Relaxed structures from a DFT study of interstitial H near the interface of orthorhombic Hf0.5Zr0.5O2(100) on amorphous SiO2

They can include metastable forms and reference structures, such as a clean host or a free molecule. Learned potentials proposed many of the starting structures, and made any amorphous part.

A periodic cell (HHf50O348Si74Zr50, charge -1), relaxed in HSE06:
523
Lattice="11.3553 11.343 0 -11.2586 11.343 0 0 0 25.8547" pbc="T T T"
O -1.564 19.31 0.017
O -1.612 7.967 0.053
O -0.096 10.227 0.08
O -4.83 12.51 0.141
O -0.043 21.585 0.052
O 2.889 6.006 0.15
O -6.355 7.616 0.24
O 4.952 7.66 0.238
O 6.809 12.388 0.197
O 2.926 17.321 0.169
O 0.365 6.776 0.327
O -4.052 8.82 0.308
O 7.275 8.84 0.256
O 9.373 13.225 0.288
O 0.387 18.102 0.322
O -8.844 10.921 0.379
O 2.459 10.915 0.388
O -1.934 13.244 0.387
O 4.941 15.445 0.414
O -6.319 15.545 0.38
Zr -2.168 15.393 0.897
Zr -2.182 4.115 0.969
Hf 1.121 4.979 0.986
Zr -8.833 13.167 0.967
Zr 2.454 13.164 0.961
Hf 1.116 16.293 0.951
Hf -7.716 9.304 1.072
Hf 3.565 9.29 1.07
Zr -4.43 10.795 1.141
Zr -0.007 8.57 1.238
Zr 0.053 19.921 1.199
Zr 4.645 5.862 1.322
Zr 6.844 10.666 1.305
Hf -5.316 14.175 1.322
Zr 4.698 17.156 1.296
Hf -3.08 7.382 1.433
Hf 10.523 11.939 1.443
Hf 5.965 14.106 1.38
Hf -3.018 18.725 1.406
Hf -0.812 11.909 1.456
O 8.806 10.749 1.757
O 4.287 12.94 1.788
O -7.026 13.018 1.82
O -0.388 3.706 1.858
O -4.715 6.16 1.867
O 1.875 8.45 1.9
O -2.537 10.705 1.883
O -0.353 15.053 1.854
O -4.672 17.584 1.894
O 1.922 19.802 1.893
O -5.902 10.099 2.368
O 5.308 10.078 2.41
O 2.069 14.745 2.444
O 7.741 14.652 2.444
O 0.944 1.082 2.462
O 2.01 3.394 2.465
O 0.969 12.423 2.463
O -3.57 14.708 2.46
O -2.417 5.592 2.607
O 3.147 5.576 2.63
O -1.389 7.911 2.59
O -2.373 16.976 2.597
O -1.34 19.281 2.562
O -7.14 7.938 2.667
O 4.161 7.896 2.675
O -0.272 10.204 2.72
O -4.743 12.395 2.715
O 3.28 16.934 2.68
O -0.211 21.57 2.691
O 6.521 12.351 2.763
O 0.695 6.159 2.947
O 0.766 17.496 2.938
O 7.492 8.722 2.951
O -8.253 10.739 3.014
O 3.009 10.74 3.041
O 5.344 15.364 3.013
O -5.978 15.462 2.999
O -1.505 1.623 3.11
O -3.782 8.549 3.064
O -1.457 12.963 3.134
Zr 0.258 2.844 3.627
Zr 2.42 7.322 3.629
Zr 4.632 11.844 3.619
Zr -6.615 11.862 3.577
Zr 0.296 14.189 3.611
Zr -4.185 16.472 3.65
Zr 2.484 18.672 3.614
Zr -4.254 5.115 3.661
Zr -2.062 9.683 3.745
Zr 9.284 9.7 3.72
Hf 3.438 4.071 4.004
Hf -1.007 6.3 4.035
Hf -5.638 8.605 3.951
Hf 5.66 8.588 3.968
Hf -10.02 10.876 3.973
Hf 1.249 10.879 3.994
Hf -3.304 13.165 4.023
Hf 8.003 13.153 4.028
Hf 3.479 15.42 4.026
Hf -0.949 17.641 4.008
O -0.95 4.243 4.539
O -5.481 6.528 4.48
O 5.85 6.551 4.498
O 1.268 8.795 4.522
O 8.122 11.106 4.539
O -7.725 13.326 4.472
O 3.565 13.332 4.473
O -0.906 15.591 4.53
O 1.324 20.141 4.507
O -3.198 11.112 4.564
O 0.53 1.274 5.024
O 5.078 10.343 5.03
O -6.226 10.355 5.019
O 0.567 12.625 5.036
O 2.775 5.81 5.113
O -1.719 8.081 5.091
O -3.952 14.914 5.07
O 7.357 14.901 5.067
O 2.809 17.163 5.127
O -1.675 19.441 5.051
O 1.694 3.545 5.241
O -2.831 5.821 5.234
O 1.737 14.894 5.236
O -2.771 17.174 5.231
O -7.343 8.085 5.267
O 3.957 8.082 5.274
O -0.584 10.374 5.289
O -5.057 12.649 5.332
O -0.524 21.72 5.269
O 6.259 12.636 5.354
O 0.21 6.535 5.721
O -4.336 8.834 5.696
O 6.984 8.831 5.667
O -8.819 11.088 5.713
O 2.489 11.096 5.72
O -6.563 15.611 5.716
O 4.743 15.608 5.716
O 0.245 17.882 5.717
O -2.077 13.381 5.768
O 9.24 13.375 5.755
Zr -2.191 4.083 6.303
Zr 4.587 6.344 6.28
Zr 0.082 8.63 6.279
Zr -4.446 10.899 6.287
Zr 6.867 10.888 6.288
Zr -8.93 13.138 6.274
Zr 2.359 13.144 6.285
Zr -2.143 15.431 6.3
Zr 4.632 17.693 6.276
Zr 0.138 19.974 6.263
Hf -3.18 7.433 6.598
Hf -7.64 9.683 6.603
Hf 3.658 9.683 6.614
Hf -0.891 11.979 6.612
Hf 10.43 11.977 6.603
Hf -3.126 18.775 6.588
Hf 1.376 5.134 6.657
Hf -5.392 14.232 6.66
Hf 5.913 14.226 6.666
Hf 1.419 16.485 6.654
O -4.876 6.248 7.119
O 1.93 8.582 7.147
O -4.825 17.599 7.122
O 1.981 19.921 7.134
O -0.354 3.998 7.18
O -2.628 10.854 7.198
O 8.687 10.856 7.182
O -7.115 13.105 7.196
O 4.187 13.103 7.195
O -0.307 15.341 7.178
O 0.835 1.145 7.589
O 0.876 12.486 7.595
O -1.359 19.314 7.638
O 3.15 5.675 7.691
O -1.407 7.967 7.658
O -5.897 10.249 7.656
O 5.411 10.249 7.652
O -3.627 14.793 7.726
O 7.68 14.788 7.724
O 3.2 17.014 7.693
O -2.527 5.7 7.849
O -0.268 10.226 7.835
O -2.479 17.047 7.846
O -0.214 21.57 7.823
O 1.996 3.406 7.945
O -7.028 7.994 7.87
O 4.277 7.995 7.876
O 2.042 14.748 7.939
O -4.732 12.518 7.985
O 6.575 12.516 7.991
O 0.766 6.285 8.342
O -3.777 8.582 8.336
O 7.529 8.593 8.321
O 0.814 17.632 8.338
O -1.524 1.775 8.421
O -8.229 10.841 8.367
O 3.077 10.84 8.374
O -1.479 13.118 8.429
O -6.007 15.325 8.42
O 5.301 15.319 8.422
Zr 0.185 2.895 8.945
Zr -4.361 5.234 8.911
Zr 2.506 7.444 8.879
Zr -2.076 9.75 8.889
Zr 9.234 9.752 8.878
Zr 0.232 14.239 8.947
Zr -4.313 16.579 8.911
Zr 2.557 18.789 8.873
Zr -6.511 11.996 8.958
Zr 4.796 11.996 8.959
Hf -10.076 10.837 9.138
Hf 1.228 10.833 9.146
Hf -1.088 6.434 9.182
Hf -1.04 17.778 9.175
Hf 3.432 4.053 9.348
Hf -5.596 8.723 9.286
Hf 5.712 8.722 9.285
Hf 7.99 13.285 9.349
Hf 3.479 15.398 9.344
Hf -3.321 13.287 9.352
O -5.594 6.629 9.688
O 5.713 6.631 9.69
O 1.223 8.783 9.664
O 1.274 20.129 9.653
O -0.979 4.372 9.832
O -0.933 15.717 9.828
O -2.99 11.299 9.988
O 8.319 11.297 9.979
O -7.709 13.328 9.999
O 3.599 13.329 9.999
O 0.653 1.23 10.098
O 0.705 12.573 10.098
O -1.695 8.173 10.24
O -6.129 10.487 10.244
O 5.183 10.487 10.241
O -1.646 19.517 10.227
O 2.742 5.843 10.256
O 2.789 17.188 10.253
O -2.884 5.99 10.402
O -0.581 10.396 10.367
O -3.947 15.069 10.413
O 7.362 15.067 10.412
O -2.835 17.335 10.399
O -0.531 21.738 10.357
O -7.406 8.22 10.548
O 1.617 3.558 10.632
O 3.901 8.221 10.555
O -5.052 12.817 10.636
O 6.258 12.816 10.636
O 1.663 14.903 10.623
O -4.277 8.982 10.946
O 7.033 8.981 10.942
O 0.02 6.574 11.014
O -6.586 15.672 11.05
O 4.72 15.671 11.046
O 0.067 17.919 11.007
O -2.136 2.234 11.141
O -9.026 10.864 11.115
O 2.28 10.863 11.122
O -2.09 13.579 11.144
Zr 4.464 6.426 11.445
Zr 0.132 8.685 11.448
Zr 4.513 17.768 11.441
Zr 0.183 20.028 11.437
Zr -2.256 4.297 11.491
Zr -9.077 12.911 11.509
Zr 2.231 12.911 11.507
Zr -2.208 15.643 11.489
Zr -4.564 10.987 11.684
Zr 6.745 10.986 11.681
Hf -1.281 11.772 11.664
Hf 10.033 11.772 11.657
Hf -3.068 7.58 11.831
Hf 1.286 16.627 11.843
Hf -3.018 18.924 11.827
Hf 1.237 5.281 11.851
Hf -5.348 14.411 12.107
Hf 5.96 14.41 12.102
O -4.916 6.405 12.152
O 6.392 6.409 12.153
O 1.818 8.267 12.3
Hf -7.952 9.522 12.307
Hf 3.352 9.522 12.318
O 1.869 19.608 12.288
O -0.44 4.011 12.521
O -0.389 15.356 12.512
O 0.273 1.503 12.596
O 8.459 11.149 12.595
O -2.855 11.153 12.604
O 0.321 12.846 12.594
O 3.006 5.844 12.83
O 3.057 17.183 12.825
O -1.415 8.207 12.885
O -0.349 10.355 12.945
O -1.364 19.554 12.876
O -0.29 21.697 12.935
O -2.524 5.828 12.988
O -7.799 12.357 12.972
O 3.512 12.356 12.97
O -2.474 17.174 12.985
O -6.144 10.419 13.081
O 5.166 10.419 13.081
O -5.184 12.636 13.138
O 6.129 12.635 13.136
O -6.684 7.766 13.176
O 4.624 7.767 13.182
O -3.805 15.183 13.227
O 7.502 15.18 13.226
O 1.89 3.296 13.278
O 1.944 14.638 13.262
Si 0.279 2.884 13.411
Si 0.333 14.23 13.401
O -4.012 8.312 13.528
O 7.298 8.316 13.525
Si -5.195 7.267 13.564
Si 6.116 7.271 13.565
O -6.73 14.783 13.57
O 4.581 14.781 13.566
O 0.803 5.869 13.772
Si -6.476 11.873 13.781
Si 4.836 11.874 13.778
O 0.852 17.212 13.765
Si -0.978 9.305 14.02
Si -0.922 20.65 14.011
Si -3.494 5.182 14.138
Si -3.442 16.528 14.137
O -8.595 9.878 14.175
O 2.71 9.88 14.188
Si 2.276 6.148 14.32
Si 2.326 17.487 14.313
Si 3.164 3.531 14.383
Si 3.213 14.871 14.374
O -4.818 6.05 14.608
O -4.764 17.398 14.609
O 0.299 8.754 14.824
O 0.353 20.092 14.814
O -0.279 2.679 14.864
O -0.21 14.035 14.859
O -2.111 9.616 15.132
O 9.209 9.628 15.124
O 2.897 4.912 15.168
O 2.521 7.463 15.2
Si 1.869 8.953 15.187
O 2.942 16.25 15.162
O 2.575 18.803 15.191
Si 1.923 20.291 15.175
O -6.51 12.025 15.408
O 4.803 12.031 15.406
O -2.622 5.008 15.483
O -8.397 13.721 15.483
O 2.905 13.715 15.469
O -2.565 16.355 15.479
O -10.91 11.649 15.995
O 0.402 11.655 15.995
Si -0.262 1.777 16.201
Si -0.196 13.133 16.195
Si -7.16 13.184 16.369
Si 4.139 13.186 16.362
O -1.801 7.37 16.457
O -6.194 14.492 16.53
O 5.092 14.504 16.532
O -1.761 18.723 16.452
Si -2.104 8.959 16.628
O 9.54 12.931 16.604
O -1.749 12.954 16.589
Si -2.05 20.315 16.62
Si -1.915 5.785 16.727
O 1.773 9.569 16.705
Si -1.861 17.136 16.721
O 1.832 20.907 16.692
O -0.523 5.027 17.06
O -0.465 16.384 17.055
Si 0.535 10.508 17.157
Si 0.597 21.844 17.153
O 0.519 2.649 17.314
O 0.589 14.006 17.305
O -3.767 14.416 17.339
O 7.522 14.417 17.327
O -3.528 9.155 17.429
O 7.781 9.195 17.41
O -0.868 9.697 17.391
O -0.807 21.036 17.39
Si -5.228 14.928 17.749
Si 6.064 14.933 17.749
O 3.708 12.748 17.867
O -7.587 12.755 17.878
Si -2.554 13.52 17.864
Si 8.727 13.518 17.865
Si -0.248 3.824 18.122
O -2.702 5.579 18.106
Si -0.18 15.179 18.115
O -5.182 16.509 18.118
O 6.121 16.508 18.143
O -2.646 16.928 18.1
O -10.443 11.326 18.513
O 0.824 11.341 18.519
O -1.596 3.107 18.702
O -3.139 12.272 18.682
O 8.119 12.295 18.707
O -1.522 14.456 18.7
Si -4.234 8.923 18.901
Si 7.056 8.946 18.871
Si -3.996 5.816 19.003
O 5.578 14.103 19.043
Si -3.952 17.176 18.976
O -5.713 14.11 19.051
O 7.277 7.406 19.237
O -5.845 9.066 19.202
O 5.445 9.092 19.174
O -4.008 7.385 19.295
Si -7.013 13.202 19.349
Si 4.274 13.2 19.337
O 0.707 15.696 19.332
O 0.625 4.333 19.35
O 1.27 6.888 19.695
O 1.336 18.253 19.702
O -3.512 9.959 19.905
O 7.778 9.963 19.898
O 0.547 9.355 20.04
Si 0.299 10.932 19.994
Si -2.818 11.41 20.006
Si 8.494 11.4 19.993
Si 0.366 22.291 19.987
O 10.066 11.223 20.084
O -6.559 11.887 20.139
O 4.733 11.893 20.139
O 0.623 20.721 20.087
O -1.247 11.234 20.165
O -3.873 5.059 20.415
Si 1.125 5.433 20.389
O -8.212 8.721 20.444
O 3.073 8.717 20.41
O -7.966 14.013 20.394
O 3.311 14.007 20.376
O -3.831 16.458 20.403
Si 1.215 16.787 20.376
Si 1.536 8.227 20.569
Si -6.607 8.802 20.634
Si 4.678 8.809 20.6
Si 1.607 19.579 20.594
O 2.685 16.44 20.911
O 2.578 5.077 20.951
O 1.05 11.727 21.16
O -10.296 11.789 21.159
O 5.115 15.659 21.241
O -6.223 15.769 21.205
O 5.201 7.473 21.348
O -3.329 12.241 21.257
O 8.049 12.198 21.298
Si 3.548 3.91 21.443
O -6.096 7.457 21.379
Si 3.592 15.233 21.433
O 0.145 5.544 21.675
O -6.234 9.956 21.71
O 5.044 9.953 21.69
Si -6.574 11.525 21.724
Si 4.723 11.521 21.718
Si 6.621 15.939 21.699
Si -4.709 15.998 21.673
O 0.246 16.867 21.673
O 1.042 7.954 22.09
O 1.111 19.285 22.109
O -4.079 14.627 22.184
O 7.29 14.586 22.247
O -8.012 11.762 22.358
O 3.307 11.779 22.39
Si -4.042 13.047 22.434
Si 7.293 12.994 22.444
O 5.795 12.404 22.539
Si -9.577 11.996 22.577
Si 1.73 11.964 22.59
O -5.535 12.432 22.553
O -4.81 5.745 22.835
Si 0.441 6.638 22.843
O -4.762 17.139 22.824
Si 0.508 17.962 22.846
Si -5.827 7.006 22.915
Si 5.466 7.045 22.893
O 3.362 3.654 23.036
O 3.361 14.99 23.021
O 1.383 2.128 23.173
O 1.404 13.437 23.172
O 4.091 6.703 23.646
O -0.904 6.775 23.717
O -10.072 10.915 23.687
O 1.239 10.884 23.702
O 4.15 18.013 23.67
O -0.852 18.099 23.695
O 1.623 6.235 23.848
O -5.095 8.175 23.78
O 6.171 8.237 23.754
O 8.125 12.739 23.808
O -3.173 12.852 23.756
O 1.677 17.56 23.866
Si 2.517 14.167 24.14
Si 2.5 2.843 24.152
Si 2.835 6.952 24.668
Si 2.889 18.276 24.689
O -7.964 13.067 24.978
O 3.333 13.066 24.973
O 2.677 8.477 25.173
O 2.724 19.8 25.187
Si -1.102 6.435 25.307
Si -5.407 8.641 25.279
Si 5.891 8.683 25.264
Si -10.153 11.087 25.276
Si 1.142 11.068 25.29
Si 7.986 13.237 25.313
Si -1.075 17.764 25.283
Si -3.324 12.941 25.354
O 1.88 3.575 25.516
H -3.021 11.352 25.484
O 1.892 14.9 25.496
O -0.581 16.123 25.523
O -0.607 4.797 25.56
O -6.1 10.063 25.603
O 5.227 10.107 25.656
O -3.765 14.586 25.7
O 7.494 14.734 25.672
O 0.593 1.205 25.796
O -2.651 5.881 25.847
O 0.633 12.531 25.802
O -2.625 17.224 25.823
